Relaxed structures from a DFT study of these cases:
- Ti (P63/mmc)
- pseudomorphic Ti on Ta(110)

They can include metastable forms and reference structures, such as a clean host or a free molecule. Learned potentials proposed many of the starting structures, and made any amorphous part.

Whole layers (Ta8Ti, net moment 1.7 μB), relaxed in r2SCAN+rVV10 with the first 2 atoms held:
9
Lattice="2.8529 0 0 1.9019 2.6897 0 0 0 38.3" pbc="T T F"
Ta 0 0 2
Ta 0.951 1.345 4.329
Ta 2.852 0.001 6.642
Ta 3.803 1.346 8.977
Ta 2.851 0.002 11.304
Ta 3.802 1.348 13.639
Ta 2.85 0.003 15.969
Ta 3.801 1.349 18.306
Ti 2.849 0.005 20.505

Whole layers (Ta8Ti, net moment 0.9 μB), relaxed in PBEsol with the first 2 atoms held:
9
Lattice="2.8418 0 0 1.8946 2.6793 0 0 0 38.1522" pbc="T T F"
Ta 0 0 1.992
Ta 0.947 1.34 4.313
Ta 1.894 2.679 6.615
Ta 3.789 1.34 8.938
Ta 2.841 0 11.255
Ta 3.789 1.34 13.575
Ta 2.841 0.001 15.896
Ta 3.788 1.34 18.222
Ti 2.841 0 20.356

Whole layers (Ta8Ti, net moment 0.9 μB), relaxed in rev-vdW-DF2 with the first 2 atoms held:
9
Lattice="2.8583 0 0 1.9055 2.6948 0 0 0 38.3732" pbc="T T F"
Ta 0 0 2.004
Ta 0.953 1.347 4.338
Ta 0 0 6.654
Ta 0.953 1.348 8.99
Ta 0 0 11.32
Ta 0.953 1.348 13.653
Ta 0 0 15.987
Ta 0.953 1.348 18.327
Ti 0 0 20.475

Whole layers (Ta8Ti, net moment 1.4 μB), relaxed in RPBE with the first 2 atoms held:
9
Lattice="2.8918 0 0 1.9279 2.7264 0 0 0 38.8232" pbc="T T F"
Ta 0 0 2.027
Ta 0.964 1.363 4.388
Ta 2.892 0 6.732
Ta 0.964 1.363 9.098
Ta 0 0 11.457
Ta 3.856 1.363 13.822
Ta 2.891 0 16.184
Ta 3.855 1.363 18.554
Ti 0 0 20.743

Whole layers (Ta8Ti2, net moment 0.8 μB), relaxed in r2SCAN+rVV10 with the first 2 atoms held:
10
Lattice="2.8529 0 0 1.9019 2.6897 0 0 0 38.3" pbc="T T F"
Ta 0 0 2
Ta 0.951 1.345 4.329
Ta 2.852 0.001 6.643
Ta 3.801 1.347 8.977
Ta 2.848 0.002 11.306
Ta 0.954 1.341 13.635
Ta 1.906 2.686 15.972
Ta 3.8 1.347 18.282
Ti 2.674 0.127 20.614
Ti 1.105 1.237 22.747

Whole layers (Ta8Ti2, net moment 0.2 μB), relaxed in PBEsol with the first 2 atoms held:
10
Lattice="2.8418 0 0 1.8946 2.6793 0 0 0 38.1522" pbc="T T F"
Ta 0 0 1.992
Ta 0.947 1.34 4.313
Ta 2.841 0.001 6.616
Ta 3.788 1.341 8.938
Ta 2.84 0.001 11.256
Ta 0.953 1.335 13.575
Ta 1.899 2.674 15.899
Ta 3.788 1.339 18.204
Ti 2.647 0.136 20.485
Ti 1.138 1.202 22.513

Whole layers (Ta8Ti2), relaxed in rev-vdW-DF2 with the first 2 atoms held:
10
Lattice="2.8583 0 0 1.9055 2.6948 0 0 0 38.3732" pbc="T T F"
Ta 0 0 2.004
Ta 0.953 1.347 4.338
Ta 2.857 0.001 6.654
Ta 3.808 1.35 8.99
Ta 2.854 0.003 11.322
Ta 0.955 1.344 13.654
Ta 1.907 2.692 15.991
Ta 3.805 1.349 18.312
Ti 2.655 0.141 20.603
Ti 1.144 1.209 22.642

Whole layers (Ta8Ti2, net moment 0.6 μB), relaxed in RPBE with the first 2 atoms held:
10
Lattice="2.8918 0 0 1.9279 2.7264 0 0 0 38.8232" pbc="T T F"
Ta 0 0 2.027
Ta 0.964 1.363 4.388
Ta 2.891 0.001 6.733
Ta 3.853 1.365 9.098
Ta 2.888 0.002 11.46
Ta 0.969 1.358 13.821
Ta 1.933 2.721 16.188
Ta 0.965 1.362 18.533
Ti 2.676 0.154 20.875
Ti 1.128 1.248 22.983

Whole layers (Ta8Ti3, net moment 1 μB), relaxed in r2SCAN+rVV10 with the first 2 atoms held:
11
Lattice="2.8529 0 0 1.9019 2.6897 0 0 0 38.3" pbc="T T F"
Ta 0 0 2
Ta 0.951 1.345 4.329
Ta 2.851 0.001 6.642
Ta 3.8 1.347 8.978
Ta 2.847 0.003 11.305
Ta 0.956 1.34 13.639
Ta 1.909 2.684 15.967
Ta 3.803 1.345 18.306
Ti 2.545 0.217 20.538
Ti 0.99 1.316 22.838
Ti 2.547 0.216 24.951

Whole layers (Ta8Ti3, net moment 0.4 μB), relaxed in PBEsol with the first 2 atoms held:
11
Lattice="2.8418 0 0 1.8946 2.6793 0 0 0 38.1522" pbc="T T F"
Ta 0 0 1.992
Ta 0.947 1.34 4.313
Ta 2.841 0.001 6.615
Ta 3.787 1.341 8.938
Ta 2.839 0.002 11.254
Ta 0.953 1.335 13.576
Ta 1.899 2.675 15.894
Ta 0.95 1.337 18.219
Ti 2.56 0.198 20.428
Ti 0.994 1.305 22.676
Ti 2.519 0.227 24.701

Whole layers (Ta8Ti3, net moment 0.3 μB), relaxed in rev-vdW-DF2 with the first 2 atoms held:
11
Lattice="2.8583 0 0 1.9055 2.6948 0 0 0 38.3732" pbc="T T F"
Ta 0 0 2.004
Ta 0.953 1.347 4.338
Ta 2.857 0.001 6.654
Ta 3.809 1.349 8.99
Ta 2.855 0.002 11.32
Ta 0.959 1.342 13.656
Ta 1.911 2.69 15.987
Ta 0.957 1.343 18.327
Ti 2.563 0.207 20.546
Ti 0.989 1.32 22.803
Ti 2.514 0.242 24.837

Whole layers (Ta8Ti3, net moment 0.7 μB), relaxed in RPBE with the first 2 atoms held:
11
Lattice="2.8918 0 0 1.9279 2.7264 0 0 0 38.8232" pbc="T T F"
Ta 0 0 2.027
Ta 0.964 1.363 4.388
Ta 2.89 0.001 6.733
Ta 3.854 1.364 9.099
Ta 2.888 0.002 11.458
Ta 0.97 1.358 13.823
Ta 1.935 2.72 16.183
Ta 0.967 1.36 18.552
Ti 2.571 0.226 20.812
Ti 0.997 1.34 23.134
Ti 2.548 0.243 25.232

Whole layers (Ta8Ti), relaxed in PBEsol with the first 2 atoms held:
9
Lattice="2.8418 0 0 1.8946 2.6793 0 0 0 38.1522" pbc="T T F"
Ta 0 0 1.992
Ta 0.947 1.34 4.313
Ta 2.841 0 6.616
Ta 3.788 1.34 8.939
Ta 2.84 0.001 11.256
Ta 3.787 1.341 13.578
Ta 2.839 0.001 15.878
Ti 3.783 1.343 18.185
Ta 2.838 0.002 20.328

Whole layers (Ta8Ti), relaxed in rev-vdW-DF2 with the first 2 atoms held:
9
Lattice="2.8583 0 0 1.9055 2.6948 0 0 0 38.3732" pbc="T T F"
Ta 0 0 2.004
Ta 0.953 1.347 4.338
Ta 1.907 2.694 6.654
Ta 0.956 1.344 8.99
Ta 1.916 2.686 11.322
Ta 0.956 1.344 13.657
Ta 1.912 2.691 15.976
Ti 3.622 1.482 18.268
Ta 2.002 2.627 20.399

Whole layers (Ta8Ti), relaxed in RPBE with the first 2 atoms held:
9
Lattice="2.8918 0 0 1.9279 2.7264 0 0 0 38.8232" pbc="T T F"
Ta 0 0 2.027
Ta 0.964 1.363 4.388
Ta 1.929 2.726 6.732
Ta 0.968 1.36 9.097
Ta 1.941 2.717 11.459
Ta 0.97 1.359 13.823
Ta 1.932 2.725 16.167
Ti 3.66 1.505 18.515
Ta 2.073 2.627 20.666

Whole layers (Ta8Ti), relaxed in r2SCAN+rVV10 with the first 2 atoms held:
9
Lattice="2.8529 0 0 1.9019 2.6897 0 0 0 38.3" pbc="T T F"
Ta 0 0 2
Ta 0.951 1.345 4.329
Ta 1.903 2.689 6.641
Ta 0.956 1.341 8.976
Ta 1.918 2.679 11.307
Ta 0.961 1.339 13.637
Ta 0.003 0 15.955
Ti 3.606 1.49 18.265
Ta 2.034 2.601 20.395
